Relaxed structures: amorphous Ge40Sb11Se49

A learned potential made each cell by melting and quenching, and DFT then relaxed it at 0 K.

A cell of the glass, with its volume free (Ge39Sb10Se48), relaxed in r2SCAN+rVV10:
97
Lattice="13.7631 0 0 0 13.7631 0 0 0 13.7631" pbc="T T T"
Ge 12.255 11.235 0.011
Ge 9.235 0.252 0.226
Ge 7.991 11.902 0.565
Ge 0.058 3.519 0.738
Ge 10.415 2.547 0.881
Sb 5.329 11.655 0.936
Sb 10.855 9.108 1.124
Se 2.074 10.369 1.103
Ge 4.892 0.545 1.238
Se 2.525 0.73 1.163
Se 12.622 1.556 1.327
Ge 0.346 7.406 1.482
Se 6.994 8.548 1.467
Se 12.559 5.315 1.689
Ge 8.304 6.658 1.824
Ge 7.414 3.078 1.943
Sb 2.452 3.28 1.876
Sb 0.067 11.636 2.188
Ge 9.229 10.78 2.393
Se 2.4 6.536 2.686
Se 6.716 5.228 3.068
Se 12.611 9.453 3.09
Se 5.604 1.816 3.159
Ge 8.391 0.267 3.362
Se 9.545 2.481 3.366
Se 9.972 7.186 3.406
Se 10.547 12.622 3.356
Se 5.882 11.255 3.842
Sb 7.813 9.242 4.082
Ge 1.06 2.788 4.22
Sb 3.574 10.072 4.261
Se 13.456 0.836 4.772
Ge 1.671 6.089 4.914
Se 13.545 4.658 5.043
Ge 8.086 5.435 5.155
Se 2.41 12.182 5.439
Ge 11.133 11.266 5.652
Se 2.947 2.532 5.798
Sb 5.419 0.041 5.912
Se 8.032 0.446 5.93
Se 0.838 8.114 5.916
Ge 7.952 3.006 6.182
Se 4.541 8.674 6.238
Se 8.772 10.805 6.236
Sb 11.514 2.053 6.298
Ge 3.382 4.884 6.302
Ge 5.856 5.511 6.581
Ge 11.597 7.368 6.637
Ge 1.011 0.807 7.168
Ge 11.017 13.247 7.324
Se 9.168 7.25 7.534
Ge 2.548 8.383 7.566
Se 5.628 11.687 7.617
Se 5.969 3.287 7.717
Ge 3.222 11.945 7.686
Se 11.956 9.614 7.796
Se 9.556 3.476 7.976
Se 13.344 2.767 8.081
Se 2.484 4.703 8.521
Ge 9.414 9.533 8.472
Se 12.535 6.076 8.624
Ge 5.531 0.346 8.655
Se 1.829 10.352 8.713
Se 13.027 12.935 8.728
Ge 5.727 6.746 8.753
Se 3.045 0.077 9.083
Se 9.345 13.35 9.136
Ge 3.322 6.773 9.307
Se 6.588 8.873 9.442
Ge 7.62 3.165 9.641
Ge 10.212 5.958 9.624
Ge 12.782 8.298 9.891
Sb 12.271 1.304 10.068
Se 6.717 5.447 10.489
Ge 10.296 11.498 10.625
Ge 6.774 12.542 10.807
Se 10.539 8.111 11.024
Ge 3.981 9.765 11.109
Se 4.21 2.316 11.238
Se 0.627 1.384 11.515
Ge 7.275 7.764 11.643
Se 11.471 4.154 11.765
Ge 3.259 6.43 11.769
Se 13.595 10.873 11.824
Sb 0.317 3.943 11.871
Se 7.773 0.949 12.053
Se 8.247 10.813 12.122
Se 4.594 12.096 12.086
Se 1.081 7.269 12.596
Ge 1.781 9.695 12.559
Se 11.112 13.108 12.585
Ge 3.463 4.07 12.837
Se 4.797 7.997 12.801
Ge 5.714 1.879 13.026
Ge 11.398 6.351 13.191
Se 9.036 5.577 13.638
Se 5.788 4.174 13.669

A cell of the glass, with its volume free (Ge40Sb12Se49), relaxed in r2SCAN+rVV10:
101
Lattice="14.0809 0 0 0 14.0809 0 0 0 14.0809" pbc="T T T"
Sb 2.61 1.704 0.073
Se 2.653 13.132 0.113
Se 10.784 4.741 0.188
Se 1.901 4.997 0.187
Ge 3.136 7.956 0.163
Ge 11.18 8.8 0.232
Se 7.375 12.909 0.186
Sb 6.563 5.922 0.423
Ge 12.318 6.582 0.473
Ge 6.731 1.483 0.629
Se 13.342 13.579 0.591
Sb 10.984 0.593 0.902
Ge 0.295 11.154 1.031
Ge 9.791 12.182 1.058
Sb 5.608 8.471 1.294
Se 5.116 4.162 1.942
Se 1.738 8.826 2.143
Se 12.187 10.258 2.059
Se 13.855 2.653 2.219
Ge 9.765 4.566 2.356
Se 8.452 6.635 2.395
Ge 3.195 13.067 2.428
Ge 8.551 2.337 2.599
Ge 1.283 4.653 2.626
Se 4.989 11.563 2.569
Ge 13.315 6.338 2.7
Se 3.876 1.083 3.163
Se 8.732 11.946 3.3
Ge 2.73 6.874 3.449
Se 1.103 12.329 3.356
Sb 10.518 0.861 3.735
Ge 12.643 8.548 3.745
Ge 4.993 7.967 3.817
Ge 12.313 2.832 3.971
Se 11.522 5.204 3.951
Ge 5.91 4.51 4.136
Se 6.977 2.397 4.587
Ge 4.508 10.337 4.566
Sb 7.224 6.756 4.759
Se 10.502 8.748 4.914
Ge 2.027 10.745 4.998
Ge 10.234 11.153 4.971
Se 12.417 12.091 4.995
Ge 2.58 1.916 5.194
Se 3.893 4.449 5.438
Ge 0.33 8.994 5.392
Se 1.476 6.933 5.62
Se 13.364 3.12 6.097
Ge 0.384 0.864 6.376
Se 7.092 13.301 6.37
Se 9.597 4.06 6.478
Ge 5.74 11.338 6.512
Se 4.204 0.854 6.73
Se 7.337 9.573 6.917
Ge 9.208 12.345 6.942
Ge 7.942 2.302 6.99
Se 1.833 12.134 6.973
Ge 12.548 13.419 7.022
Se 13.2 9.187 7.411
Se 10.36 0.284 7.455
Se 4.997 7.414 7.602
Ge 4.583 5.113 7.674
Se 12.203 5.909 7.96
Ge 11.521 3.505 8.074
Ge 8.493 5.631 8.276
Ge 2.568 7.514 8.308
Se 6.484 3.925 8.553
Se 0.76 1.545 8.67
Ge 8.448 10.799 8.667
Sb 0.621 10.689 8.837
Sb 4.348 11.037 8.804
Se 2.568 5.024 8.862
Sb 3.289 1.48 9.033
Se 12.706 12.297 9.147
Se 9.854 9.229 9.717
Se 3.167 13.057 10.11
Ge 6.601 11.39 10.159
Se 9.555 4.556 10.296
Sb 11.528 6.26 10.391
Se 6.75 13.811 10.451
Sb 6.855 7.491 10.801
Ge 3.269 7.862 10.952
Se 13.544 4.643 11.194
Se 11.962 1.327 11.327
Se 10.236 12.822 11.426
Se 0.952 8.023 11.916
Ge 9.959 10.453 11.85
Se 1.175 1.628 11.993
Se 4.86 6.201 11.992
Ge 13.587 13.67 11.986
Ge 6.285 9.859 12.1
Ge 4.798 13.321 12.188
Se 3.843 9.894 12.349
Ge 8.316 13.904 12.299
Se 12.22 9.868 12.414
Se 4.763 1.748 12.643
Se 8.625 7.247 12.765
Se 8.409 2.087 12.899
Ge 13.117 2.717 12.948
Ge 0.146 6.076 13.02
Sb 8.405 9.64 13.979

A cell of the glass, with its volume free (Ge39Sb10Se48), relaxed in r2SCAN+rVV10:
97
Lattice="13.9327 0 0 0 13.9327 0 0 0 13.9327" pbc="T T T"
Se 2.248 8.359 0.096
Se 3.444 5.033 0.289
Ge 1.164 4.025 0.355
Ge 8.872 13.657 0.352
Se 11.38 0.176 1.003
Ge 0.1 7.972 1.094
Ge 4.973 3.278 1.19
Se 13.314 10.246 1.268
Se 5.336 8.369 1.908
Se 3.019 11.688 1.966
Se 11.985 3.694 2.124
Se 6.556 11.897 2.125
Se 6.71 4.594 2.154
Ge 3.124 9.181 2.226
Se 3.392 1.941 2.381
Ge 0.299 4.448 2.63
Se 10.575 9.748 2.919
Se 0.319 0.535 3.081
Se 0.419 6.804 3.187
Ge 12.131 13.146 3.212
Se 6.891 1.072 3.343
Ge 6.361 9.94 3.415
Ge 8.055 3.132 3.592
Sb 8.462 12.945 3.646
Ge 1.614 12.629 3.753
Ge 10.589 2.942 3.951
Ge 2.029 3.215 4.074
Sb 10.922 6.565 4.163
Se 3.715 4.998 4.45
Se 8.385 6.94 4.382
Ge 8.623 9.324 4.354
Ge 2.483 9.246 4.65
Se 10.883 0.773 4.752
Ge 12.03 9.959 4.843
Ge 0.516 10.713 4.885
Ge 5.2 2.815 5.125
Se 3.389 13.448 5.105
Sb 4.817 10.21 5.64
Se 7.269 4.056 5.725
Ge 10.834 4.454 5.874
Ge 2.399 1.492 5.998
Se 7.521 12.421 6.016
Se 11.794 7.993 6.141
Se 1.626 7.664 6.224
Se 5.578 7.774 6.204
Se 11.107 11.68 6.246
Se 13.203 4.336 6.271
Ge 3.628 6.45 6.43
Ge 8.898 10.438 6.682
Se 0.497 0.657 7.125
Se 0.847 11.284 7.238
Se 4.173 2.259 7.323
Sb 9.306 3.123 7.709
Ge 13.303 2.589 7.86
Se 8.403 7.147 8.19
Ge 12.524 11.721 8.439
Se 3.641 5.523 8.579
Se 11.339 1.748 8.787
Ge 1.14 5.798 8.794
Ge 0.956 9.343 9.041
Se 12.176 9.263 8.997
Se 3.989 10.009 9.063
Ge 9.352 5.311 9.368
Se 7.687 10.863 9.404
Se 6.685 1.299 9.723
Se 0.625 3.449 9.737
Se 11.629 5.908 9.78
Ge 7.605 8.52 10.018
Se 2.989 0.475 10.388
Ge 5.539 11.266 10.387
Sb 4.973 8.106 10.692
Ge 5.189 13.667 10.818
Se 0.67 11.116 10.854
Ge 12.42 4.019 11.046
Sb 1.747 6.74 11.284
Ge 8.159 4.763 11.532
Se 9.388 8.306 11.629
Sb 12.526 9.642 11.583
Sb 10.976 12.05 11.611
Ge 7.384 2.434 11.713
Ge 3.769 4.87 11.655
Ge 3.16 2.376 11.889
Se 13.446 0.982 12.011
Se 9.454 1.171 12.099
Se 5.349 10.044 12.438
Ge 13.866 5.356 12.591
Se 6.422 6.142 12.595
Ge 11.551 2.465 12.997
Ge 5.356 2 13.065
Se 5.602 13.575 13.185
Se 9.162 11.455 13.331
Se 9.634 4.9 13.406
Ge 12.859 12.902 13.372
Sb 1.53 1.431 13.845
Sb 8.498 7.261 13.81
Ge 1.178 11.347 13.837
Se 12.393 6.756 13.862

A cell of the glass, with its volume free (Ge41Sb12Se50), relaxed in r2SCAN+rVV10:
103
Lattice="14.1918 0 0 0 14.1918 0 0 0 14.1918" pbc="T T T"
Se 1.846 12.574 0.044
Sb 1.561 8.666 0.152
Ge 9.921 2.392 0.695
Se 13.547 7.375 0.935
Ge 8.464 9.474 0.888
Se 3.403 2.17 1.028
Se 5.091 10.29 1.259
Ge 12.107 9.47 1.367
Se 7.69 2.855 1.493
Se 3.713 6.716 1.522
Ge 13.478 3.125 1.606
Ge 5.696 8.042 1.888
Se 8.002 13.026 2.22
Se 14.129 0.874 2.263
Se 0.993 4.539 2.64
Ge 11.266 3.015 2.682
Se 10.314 5.234 2.664
Ge 2.222 1.128 2.842
Se 0.593 10.802 2.812
Se 3.609 13.394 3.013
Sb 6.96 0.968 3.135
Ge 7.94 7.633 3.086
Ge 0.033 6.76 3.187
Se 11.529 13.326 3.51
Se 11.135 8.761 3.593
Ge 11.878 6.525 3.883
Se 5.317 4.182 3.994
Ge 2.192 11.925 4.191
Ge 9.219 12.711 4.403
Ge 1.909 8.002 4.544
Ge 11.288 1.348 4.694
Ge 6.825 5.983 4.653
Se 7.524 9.454 4.675
Se 2.536 2.127 4.929
Sb 13.14 11.206 4.873
Ge 0.537 3.582 4.971
Se 3.844 10.439 5.018
Se 8.784 1.058 5.102
Se 0.744 12.932 5.741
Ge 4.058 4.988 5.822
Se 1.749 5.696 5.909
Se 5.195 7.07 6.147
Se 0.174 8.911 6.146
Se 8.311 4.797 6.15
Se 11.977 6.03 6.239
Ge 5.535 0.252 6.366
Ge 8.925 8.858 6.476
Se 6.773 12.21 6.654
Ge 9.759 6.516 6.925
Se 10.413 10.647 6.884
Ge 10.69 2.474 7.325
Se 4.033 3.367 7.537
Sb 4.051 11.132 7.575
Se 3.519 13.656 7.584
Ge 1.33 10.282 7.868
Se 7.219 9.039 8.201
Se 6.991 1.128 8.401
Se 12.983 2.909 8.436
Sb 11.326 14.171 8.443
Ge 3.335 7.479 8.497
Se 13.525 11.498 8.563
Ge 13.763 5.338 8.846
Sb 11.9 9.535 8.762
Ge 7.327 12.962 8.843
Ge 6.601 6.581 9.047
Se 9.022 3.725 9.325
Ge 3.43 4.965 9.275
Ge 10.062 5.916 9.383
Se 1.302 8.5 9.618
Ge 9.495 12.988 9.942
Sb 4.939 1.633 10.201
Se 1.379 4.029 10.244
Se 4.927 7.883 10.342
Ge 8.351 9.317 10.332
Ge 12.116 1.63 10.357
Se 2.214 12.128 10.43
Se 5.659 12.176 10.378
Se 12.085 6.005 10.577
Ge 10.356 10.72 10.585
Se 5.141 4.212 10.848
Se 8.511 6.956 10.961
Ge 10.012 2.57 11.22
Ge 2.318 9.954 11.461
Ge 8.91 0.409 11.802
Se 2.449 1.268 11.803
Ge 6.645 10.422 11.752
Ge 0.433 12.45 12.152
Se 1.84 6.816 12.569
Se 14.104 9.975 12.625
Sb 13.201 0.968 12.719
Sb 6.559 1.466 12.664
Sb 2.136 3.714 12.868
Ge 10.715 10.933 13.04
Se 9.98 4.064 13.122
Sb 13.425 3.829 13.249
Ge 4.245 6.549 13.21
Ge 5.009 9.151 13.258
Se 8.196 11.442 13.359
Se 5.469 13.562 13.736
Ge 3.256 0.193 13.771
Se 10.482 8.529 13.83
Sb 10.561 0.005 13.894
Se 7.038 7.705 13.937

A cell of the glass, with its volume free (Ge39Sb10Se48), relaxed in r2SCAN+rVV10:
97
Lattice="13.8186 0 0 0 13.8186 0 0 0 13.8186" pbc="T T T"
Ge 2.85 7.666 0.022
Se 12.933 3.388 0.214
Ge 12.979 8.077 0.205
Sb 1.124 0.22 0.337
Ge 6.005 5.508 0.348
Se 9.953 5.756 0.288
Se 1.239 9.339 0.366
Se 3.364 12.609 0.534
Se 8.147 9.119 0.836
Se 11.646 10.063 0.785
Se 4.759 8.704 0.892
Ge 9.552 0.232 1.449
Se 2.071 5.905 1.609
Ge 8.8 2.595 1.8
Sb 5.214 0.598 1.94
Ge 8.941 7.203 1.893
Se 3.194 2.243 2.104
Ge 4.183 4.513 2.118
Ge 12.653 4.216 2.399
Se 11.689 0.224 2.554
Sb 13.17 6.874 2.718
Se 8.164 12.616 2.726
Se 0.834 12.598 3.102
Se 7.222 6.106 3.228
Se 10.468 3.555 3.334
Se 7.049 2.308 3.417
Se 10.683 7.711 3.506
Sb 2.234 10.4 3.553
Sb 12.383 11.306 3.606
Sb 0.482 2.645 3.835
Ge 8.02 0.264 4.704
Se 0.167 9.385 4.696
Ge 10.64 0.416 4.794
Sb 4.108 4.566 4.868
Ge 9.938 5.705 4.968
Se 4.008 7.226 5.022
Se 1.509 4.707 5.084
Ge 6.351 7.457 5.091
Se 6.966 9.713 5.097
Sb 4.838 12.557 5.29
Ge 12.494 1.834 5.653
Se 11.263 12.166 5.877
Se 3.986 1.165 5.994
Se 2.926 11.037 6.003
Se 12.248 5.669 6.061
Ge 8.721 10.066 6.848
Se 0.098 0.331 6.966
Se 7.606 4.154 7.035
Se 9.428 7.615 6.977
Ge 6.276 1.13 7.205
Ge 11.848 3.624 7.179
Ge 7.316 6.516 7.211
Se 12.101 9.16 7.48
Se 6.17 12.396 7.505
Sb 1.783 2.289 7.775
Se 1.038 6.595 8.115
Ge 9.608 3.549 8.258
Sb 0.713 9.144 8.274
Ge 4.785 8.731 8.394
Se 9.249 1.222 8.512
Se 3.931 4.582 8.585
Ge 11.289 7.247 8.861
Ge 3.225 6.818 9.043
Se 13.246 3.255 9.125
Ge 12.741 0.685 9.346
Se 6.542 7.122 9.398
Se 2.335 12.342 9.356
Ge 8.152 9.778 9.469
Se 9.214 12.006 9.641
Se 5.516 1.661 9.721
Ge 1.443 0.656 9.923
Ge 5.921 4.411 10.019
Ge 4.683 12.307 9.962
Ge 11.612 10.642 10.204
Se 9.796 4.709 10.333
Ge 7.765 1.321 10.448
Se 10.065 8.665 10.67
Se 4.306 9.756 10.698
Se 0.18 9.192 10.87
Ge 6.623 9.704 11.494
Se 0.893 5.415 11.638
Ge 3.014 6.601 11.593
Ge 12.769 7.126 11.558
Ge 8.262 13.013 11.571
Ge 9.068 2.943 11.774
Se 2.378 1.555 12
Se 11.067 1.559 12.034
Se 4.506 4.735 12.233
Ge 4.377 13.706 12.316
Se 0.107 12.481 12.353
Ge 11.768 11.477 12.65
Se 6.704 11.73 12.813
Ge 10.173 13.371 13.005
Ge 6.581 7.876 13.254
Se 6.037 1.442 13.459
Ge 1.507 3.991 13.654
Ge 8.166 4.148 13.775

A cell of the glass, with its volume free (Ge41Sb12Se50), relaxed in r2SCAN+rVV10:
103
Lattice="14.2569 0 0 0 14.2569 0 0 0 14.2569" pbc="T T T"
Ge 0.428 3.762 0.078
Se 3.572 8.766 0.084
Ge 3.951 13.36 0.087
Se 10.864 10.406 0.25
Sb 8.184 13.075 0.321
Sb 11.122 13.009 0.612
Ge 4.704 6.524 0.808
Sb 10.085 7.237 0.951
Ge 1.406 8.129 1.291
Se 9.52 4.763 1.527
Se 8.437 1.631 1.823
Ge 11.605 3.679 1.837
Sb 5.013 10.078 1.931
Ge 6.077 1.434 2.057
Sb 1.833 3.037 2.294
Se 0.74 0.71 2.391
Sb 3.478 12.585 2.611
Se 13.034 5.363 2.694
Se 2.847 6.501 2.828
Se 5.157 3.523 2.872
Se 7.282 6.787 3.211
Ge 10.942 8.429 3.191
Se 13.204 9.132 3.21
Ge 10.664 12.847 3.242
Se 5.662 13.777 3.436
Se 11.311 2.092 3.781
Ge 3.839 8.488 3.804
Ge 9.231 0.653 3.952
Se 7.528 10.381 3.982
Ge 9.915 10.562 4.046
Ge 14.159 3.769 4.16
Se 2.103 10.121 4.171
Ge 6.57 4.792 4.349
Se 12.797 12.76 4.346
Ge 13.57 0.858 4.386
Se 10.843 6.553 4.91
Ge 7.325 8.279 5.106
Se 8.428 3.625 5.213
Ge 13.03 9.499 5.574
Se 0.545 5.613 5.81
Ge 5.019 7.85 5.868
Se 2.831 2.38 6.045
Sb 7.109 1.539 6.089
Se 5.074 5.49 6.074
Ge 12.936 7.124 6.171
Ge 1.028 10.117 6.289
Ge 9.433 7.883 6.415
Sb 10.681 10.301 6.591
Ge 0.567 1.776 6.734
Se 6.866 11.882 7.071
Se 1.603 12.27 7.059
Se 11.717 3.668 7.343
Se 9.17 0.562 7.406
Ge 14.115 3.971 7.707
Se 1.699 8.439 7.755
Se 12.307 13.697 7.944
Se 8.808 6.219 7.991
Ge 4.102 8.747 7.983
Ge 3.888 2.772 8.147
Se 6.243 2.828 8.277
Se 12.544 7.232 8.526
Ge 4.923 11.197 8.464
Ge 10.982 5.465 8.718
Ge 8.142 13.081 8.683
Se 2.856 5.023 8.847
Ge 0.147 12.957 8.851
Ge 1.046 0.93 9.085
Ge 11.601 1.174 9.635
Se 3.338 1.059 9.705
Sb 10.176 11.629 9.688
Ge 4.163 6.918 9.768
Ge 6.638 7.074 10.24
Ge 9.179 3.043 10.315
Ge 0.763 4.562 10.359
Se 6.198 10.041 10.438
Se 6.89 14.027 10.539
Se 13.628 11.678 10.696
Se 13.798 1.664 10.822
Se 2.714 10.285 10.823
Se 11.001 4.717 10.946
Se 7.208 4.663 11.002
Se 9.689 8.18 11.019
Ge 4.713 12.115 11.061
Ge 8.497 10.251 11.329
Se 10.76 13.501 11.391
Se 0.484 6.847 11.529
Ge 2.829 7.814 11.719
Ge 1.198 11.434 12.225
Ge 8.611 14.255 12.229
Sb 2.053 3.072 12.34
Sb 8.673 6.188 12.527
Se 9.106 2.253 12.68
Ge 12.43 9.299 12.694
Se 6.427 7.522 12.797
Se 2.068 13.617 12.827
Se 3.272 5.326 13.212
Se 5.441 11.748 13.44
Ge 0.964 6.169 13.904
Se 12.285 7.06 13.884
Se 0.186 10.323 14.044
Sb 8.22 10.265 13.973
Se 12.499 2.83 14.054
Se 4.935 1.307 14.219
